Relaxed point defects in ErTa3O9 (P21/m)

Each is one defect in a periodic cell, named by the atoms that it adds and removes. Nearby atoms may have rearranged, and its site needn't be the most stable one. Unless it was free, the lattice is the bulk crystal's, which may come from another functional.

One interstitial O atom (Er16O145Ta48, charge -2), relaxed in r2SCAN:
209
Lattice="1.0423 7.5674 -12.4614 -1.0423 7.5674 12.4614 12.7542 7.5674 -0.1399" pbc="T T T"
O 5.242 9.46 -10.542
O 7.497 11.151 -10.547
O 9.933 11.796 -10.493
O 1.108 7.586 -10.398
O 11.984 13.22 -9.981
Ta 11.88 15.125 -9.951
Ta 5.488 11.341 -9.888
Ta 8.817 11.36 -8.963
Ta 2.439 7.554 -8.877
O 2.225 9.459 -8.817
O 4.367 8.041 -8.351
O 4.367 10.878 -8.351
O 10.73 15.591 -8.412
O 6.812 11.547 -8.288
O 9.075 13.242 -8.293
O 13.171 14.921 -8.32
O 2.415 7.869 -6.684
O 2.415 11.049 -6.684
O 8.797 11.054 -6.743
O 8.798 15.43 -6.743
Er 10.462 17.027 -6.664
Er 4.09 9.459 -6.588
O 12.775 17.027 -6.601
O 6.405 9.459 -6.546
Ta 13.272 15.132 -6.369
Ta 6.901 11.351 -6.307
Ta 6.903 15.135 -6.299
Ta 0.521 3.783 -6.209
O 7.4 13.241 -6.058
O 1.023 5.673 -5.963
Er 9.715 13.232 -6.003
Er 3.339 5.677 -5.942
O 5.006 7.273 -5.867
O 5.005 11.646 -5.867
O 11.385 11.643 -5.903
O 11.378 14.834 -5.911
O 11.086 17.027 -4.376
O 6.981 7.767 -4.32
O 4.732 9.459 -4.32
O 11.095 9.459 -4.336
O 6.981 11.152 -4.32
O 9.431 11.807 -4.251
O 9.427 14.668 -4.252
O 6.984 15.33 -4.316
O 0.611 3.553 -4.231
O 3.061 4.242 -4.208
O 3.057 7.149 -4.22
O 0.598 7.778 -4.245
O 0.598 11.14 -4.245
O 3.057 11.77 -4.22
O 11.532 13.236 -3.777
O 5.142 5.679 -3.735
O 5.142 13.239 -3.736
Ta 11.352 15.143 -3.705
Ta 11.352 18.91 -3.705
Ta 4.976 7.579 -3.647
Ta 4.976 11.34 -3.647
Ta 11.371 11.335 -3.648
Ta 4.973 15.149 -3.645
Ta 1.928 3.814 -2.657
Ta 1.917 7.569 -2.679
Ta 8.298 7.551 -2.729
Ta 1.917 11.349 -2.68
Ta 8.297 11.368 -2.729
Ta 8.298 15.125 -2.719
O 8.13 17.027 -2.661
O 1.752 9.459 -2.555
O 8.128 9.46 -2.634
O 10.197 7.991 -2.152
O 10.197 10.928 -2.152
O 10.225 15.591 -2.175
O 10.225 18.462 -2.175
O 2.185 5.722 -2.086
O 6.289 7.368 -2.058
O 3.853 8.031 -2.118
O 3.853 10.887 -2.118
O 12.702 11.505 -2.097
O 6.288 11.551 -2.058
O 2.185 13.196 -2.086
O 8.556 13.246 -2.056
O 6.3 14.929 -2.06
O 12.666 14.961 -2.133
O 3.875 15.604 -2.127
O 12.666 19.093 -2.134
O 11.964 9.459 -0.717
O 2.01 3.741 -0.588
O 2.01 15.178 -0.588
O 1.898 7.846 -0.457
O 8.259 7.84 -0.515
O 1.898 11.072 -0.457
O 8.259 11.079 -0.515
O 8.264 15.438 -0.523
O 8.264 18.615 -0.523
Er 3.555 9.459 -0.359
Er 9.87 9.46 -0.391
Er 9.98 17.027 -0.412
O 5.885 9.46 -0.308
O 5.837 17.027 -0.307
O 12.282 17.027 -0.337
Ta 6.365 7.553 -0.069
Ta 6.365 11.366 -0.069
Ta 6.357 15.15 -0.076
Ta 0.001 7.497 0.002
Ta 0.002 11.421 0.002
Ta 0.142 0.273 0.079
Ta 0.142 3.51 0.079
O 0.468 5.635 0.208
O 6.871 5.671 0.17
Er 9.22 5.698 0.217
O 6.871 13.248 0.169
Er 9.219 13.221 0.217
O 0.468 13.283 0.208
Er 2.776 5.707 0.257
Er 2.776 13.212 0.258
O 10.848 14.843 0.323
O 10.849 19.21 0.323
O 4.482 4.111 0.397
O 4.471 7.279 0.384
O 10.92 7.334 0.378
O 4.471 11.639 0.384
O 10.919 11.584 0.379
O 4.481 14.809 0.397
O 1.165 1.892 0.692
O 6.451 7.762 1.917
O 4.187 9.46 1.922
O 10.661 9.459 1.908
O 6.451 11.157 1.917
O 6.454 15.335 1.914
O 10.558 17.027 1.863
O 2.524 4.241 2.035
O 2.518 7.115 2.047
O 8.894 7.124 1.957
O 0.072 7.738 2.003
O 0.072 11.18 2.003
O 2.518 11.804 2.048
O 8.894 11.795 1.957
O 2.524 14.678 2.035
O 8.891 14.691 1.968
O 0.066 3.765 2.063
O 4.62 5.681 2.534
Ta 10.837 11.361 2.51
O 4.62 13.238 2.533
O 10.941 13.266 2.482
Ta 10.829 15.154 2.529
Ta 10.829 18.899 2.529
Ta 4.447 7.577 2.59
Ta 4.447 11.341 2.59
Ta 4.446 15.145 2.573
Ta 7.78 7.557 3.502
Ta 7.78 11.362 3.502
Ta 7.775 15.126 3.498
Ta 1.397 3.797 3.585
Ta 1.39 7.555 3.577
O 7.591 9.459 3.585
Ta 1.39 11.364 3.577
O 7.596 17.027 3.588
O 1.226 9.459 3.654
O 9.688 10.895 4.049
O 3.325 8.029 4.123
O 3.325 10.889 4.122
O 12.129 11.564 4.141
O 12.144 14.943 4.125
O 9.697 15.601 4.061
O 9.697 18.453 4.061
O 12.144 19.111 4.125
O 5.773 7.379 4.18
O 5.773 11.54 4.18
O 8.033 13.244 4.169
O 5.77 14.939 4.173
O 1.663 5.678 4.255
O 1.664 13.24 4.255
O 7.755 11.056 5.718
O 7.755 15.432 5.718
O 1.373 7.868 5.782
O 1.373 11.05 5.783
Er 9.425 17.027 5.833
Er 3.045 9.459 5.872
O 5.365 9.459 5.922
O 11.733 17.027 5.862
Ta 12.23 11.354 6.093
Ta 5.861 11.351 6.163
Ta 5.859 15.135 6.154
Ta -0.521 7.568 6.252
O 6.358 13.245 6.403
O -0.019 5.678 6.498
Er 2.296 5.674 6.519
O 10.336 11.652 6.55
Er 8.673 13.255 6.458
O 3.966 7.268 6.596
O 3.966 11.651 6.596
O 10.343 14.843 6.558
O 3.682 9.459 8.131
O 5.942 11.156 8.146
O -0.431 7.798 8.231
O 8.384 11.818 8.209
O 8.389 14.679 8.21
O 2.019 7.109 8.253
O 10.49 13.25 8.684
Ta 3.931 11.337 8.816
Ta 10.329 15.151 8.813
Ta 7.256 11.361 9.743
Ta 0.886 7.537 9.804
O 0.739 9.459 10.006
O 2.834 10.881 10.334
O 5.258 11.557 10.401
O 7.514 13.24 10.405
O 11.66 14.98 10.364
Er 2.332 9.459 12.14
Ta 5.315 11.336 12.386
